Relaxed structures from a DFT study of these cases:
- (tert-butyl)phosphine adsorbed on methylated amorphous SiO2 (a model of SiOCH), with 2.8 Si-CH3 and 1.4 OH per nm²
- the reaction O-H* + PH2(tBu) → O-PH(tBu)* + H2 (PH2(tBu) = (tert-butyl)phosphine) on methylated amorphous SiO2 (a model of SiOCH), with 2.8 Si-CH3 and 1.4 OH per nm²
- the reaction PH2(tBu) → C4H10P* + H* (by P-H scission, with the H going to the surface's O, opening one of the surface's Si-O bonds; PH2(tBu) = (tert-butyl)phosphine) on methylated amorphous SiO2 (a model of SiOCH), with 2.8 Si-CH3 and 1.4 OH per nm²
- the reaction O-H* + PH2(tBu) → O-PH2* + isobutane (PH2(tBu) = (tert-butyl)phosphine) on methylated amorphous SiO2 (a model of SiOCH), with 2.8 Si-CH3 and 1.4 OH per nm²

They can include metastable forms and reference structures, such as a clean host or a free molecule. Learned potentials proposed many of the starting structures, and made any amorphous part.

A slab (C8H29O56PSi29), relaxed in r2SCAN+rVV10 with the first 34 atoms held:
123
Lattice="12.0481 0 0 -0.1842 12.0409 0 0 0 30" pbc="T T F"
H 6.495 8.504 6
H 1.397 2.37 6.221
H 5.891 4.253 6.189
H 11.44 11.547 6.236
O 0.269 11.59 6.618
O 0.771 2.226 6.933
O 8.161 3.645 7.092
H 10.634 4.226 7.212
Si 6.606 3.958 7.436
Si 6.571 8.685 7.449
Si 0.771 0.764 7.654
O 7.192 10.182 7.744
H 2.94 4.14 7.884
Si 9.444 3.98 8.027
O 5.941 2.668 8.148
O 7.549 7.546 8.092
O 5.076 8.57 8.086
O 2.237 0.405 8.21
O 6.488 5.182 8.481
O 9.145 0.083 8.704
O 11.695 0.874 8.784
O 9.067 5.368 8.81
O 3.884 10.753 8.875
O 9.703 2.679 8.951
Si 7.654 6.183 8.968
Si 7.948 10.878 9
Si 3.326 0.06 9.346
Si 10.2 1.178 9.301
Si 4.285 9.267 9.312
O 8.806 9.659 9.647
O 2.968 8.441 9.835
O 6.863 11.426 10.101
O 5.329 9.28 10.562
O 2.308 11.819 10.685
Si 3.015 4.297 9.331
O 3.008 5.892 9.467
O 4.473 1.164 9.66
Si 5.366 2.514 9.669
O 4.385 3.747 9.989
O 1.805 3.594 10.152
O 7.309 6.46 10.517
Si 2.849 7.023 10.579
O 6.533 2.623 10.812
O 10.323 1.089 10.903
Si 9.202 9.482 11.214
O 1.407 6.79 11.29
O 11.729 3.262 11.541
O 10.677 10.03 11.491
O 4.137 7.029 11.579
Si 1.302 3.311 11.668
O 9.023 7.967 11.717
Si 7.091 11.468 11.715
Si 10.464 2.34 11.919
O 9.036 3.16 11.862
Si 4.973 8.396 11.918
Si 7.578 2.411 12.036
Si 7.68 7.089 11.951
Si 2.007 0.289 12.136
O 7.937 0.846 12.065
O 8.171 10.348 12.097
O 1.966 1.925 12.219
O 0.314 11.829 12.32
O 6.414 7.96 12.515
O 1.688 4.572 12.645
O 5.862 11.275 12.746
Si 1.158 6.119 12.753
Si 11.436 10.61 12.793
O 3.992 9.235 12.883
O 8.011 5.964 13.035
O 2.759 11.599 13.234
O 0.267 9.355 13.302
O 10.746 1.825 13.411
O 11.7 6.121 13.362
O 7.076 2.758 13.54
H 9.211 3.888 13.744
O 1.93 7.17 13.74
O 10.399 11.25 13.887
Si 3.357 10.275 13.957
Si 1.136 8.476 14.351
Si 5.958 11.254 14.412
Si 10.301 0.708 14.491
O 9.168 4.276 14.628
Si 8.505 5.771 14.577
H 7.052 9.122 14.705
H 8.271 10.388 14.722
O 6.215 0.735 14.936
O 8.766 1.009 14.855
Si 7.369 1.87 14.915
Si 11.307 6.474 14.943
O 2.274 9.488 14.885
O 9.716 6.802 14.966
O 4.526 10.721 14.956
C 7.266 10.135 15.05
H 6.229 5.474 15.426
O 0.069 7.844 15.392
C 7.101 6.057 15.725
H 6.824 7.113 15.695
O 11.178 0.919 15.841
H 11.411 4.159 15.77
P 0.784 0.722 15.868
H 1.149 2.088 16.067
H 0.879 5.037 16.059
C 11.837 5.116 16.067
H 7.237 10.14 16.143
C 7.232 2.78 16.501
H 6.32 3.374 16.548
H 8.089 3.418 16.697
H 7.351 5.811 16.757
H 11.531 5.328 17.094
H 0.814 10.13 17.123
H 2.884 11.59 17.143
H 7.173 2.023 17.287
C 1.041 0.208 17.63
H 11.287 10.789 17.588
H 2.971 1.226 17.704
C 2.558 0.223 17.835
C 0.311 10.829 17.792
H 11.323 1.204 18.414
H 0.752 2.17 18.522
C 0.348 1.159 18.603
H 0.47 10.486 18.819
H 2.608 11.939 18.853
H 0.497 0.814 19.631

A slab (C4H21O56PSi29), relaxed in r2SCAN+rVV10 with the first 34 atoms held:
111
Lattice="12.0481 0 0 -0.1842 12.0409 0 0 0 30" pbc="T T F"
H 6.495 8.504 6
H 1.397 2.37 6.221
H 5.891 4.253 6.189
H 11.44 11.547 6.235
O 0.269 11.591 6.618
O 0.771 2.226 6.933
O 8.161 3.645 7.092
H 10.633 4.226 7.212
Si 6.606 3.958 7.436
Si 6.571 8.685 7.449
Si 0.771 0.764 7.654
O 7.192 10.182 7.744
H 2.94 4.14 7.884
Si 9.444 3.98 8.027
O 5.941 2.668 8.148
O 7.549 7.546 8.092
O 5.076 8.57 8.086
O 2.237 0.405 8.21
O 6.488 5.182 8.481
O 9.145 0.083 8.704
O 11.695 0.874 8.784
O 9.067 5.368 8.81
O 3.884 10.753 8.875
O 9.703 2.679 8.951
Si 7.654 6.183 8.968
Si 7.948 10.878 9.001
Si 3.326 0.06 9.346
Si 10.2 1.178 9.301
Si 4.285 9.267 9.312
O 8.806 9.659 9.647
O 2.968 8.441 9.835
O 6.863 11.426 10.101
O 5.329 9.28 10.562
O 2.308 11.819 10.685
Si 3.015 4.298 9.33
O 3.011 5.893 9.465
O 4.472 1.164 9.662
Si 5.365 2.515 9.668
O 4.382 3.746 9.99
O 1.801 3.598 10.149
O 7.307 6.463 10.516
Si 2.849 7.023 10.578
O 6.536 2.628 10.805
O 10.324 1.089 10.904
Si 9.199 9.484 11.215
O 1.406 6.788 11.285
O 11.728 3.261 11.542
O 10.673 10.037 11.493
O 4.136 7.03 11.58
Si 1.301 3.315 11.665
O 9.018 7.97 11.719
Si 7.089 11.47 11.715
Si 10.464 2.338 11.923
O 9.037 3.158 11.868
Si 4.97 8.398 11.916
Si 7.575 2.414 12.034
Si 7.676 7.091 11.952
Si 2.005 0.292 12.133
O 7.932 0.849 12.062
O 8.171 10.353 12.099
O 1.969 1.928 12.212
O 0.313 11.835 12.333
O 6.409 7.963 12.516
O 1.688 4.572 12.642
O 5.857 11.274 12.742
Si 1.156 6.119 12.75
Si 11.432 10.612 12.797
O 3.977 9.244 12.866
O 8.006 5.963 13.035
O 0.265 9.36 13.305
O 2.736 11.61 13.258
O 10.754 1.825 13.417
O 11.697 6.119 13.355
O 7.061 2.765 13.532
H 9.203 3.889 13.742
O 1.93 7.171 13.734
O 10.41 11.256 13.902
Si 3.354 10.273 13.955
Si 1.133 8.472 14.352
Si 5.955 11.255 14.409
Si 10.287 0.714 14.494
O 9.155 4.272 14.627
Si 8.498 5.77 14.578
H 7.064 9.131 14.687
H 8.272 10.405 14.743
O 8.747 1.014 14.829
O 6.2 0.739 14.923
Si 7.352 1.876 14.908
Si 11.303 6.469 14.937
O 2.267 9.49 14.88
O 4.525 10.714 14.949
H 1.161 1.653 15.034
O 9.713 6.798 14.961
C 7.264 10.14 15.05
H 6.226 5.47 15.434
O 0.064 7.839 15.387
H 0.857 11.711 15.509
C 7.094 6.062 15.724
H 6.81 7.115 15.68
H 11.397 4.155 15.759
O 11.121 0.925 15.87
H 0.878 5.017 16.029
C 11.837 5.107 16.052
H 7.216 10.128 16.141
P 0.697 0.897 16.157
C 7.213 2.78 16.495
H 6.301 3.375 16.536
H 8.068 3.416 16.7
H 7.346 5.831 16.76
H 11.549 5.318 17.084
H 7.144 2.022 17.279
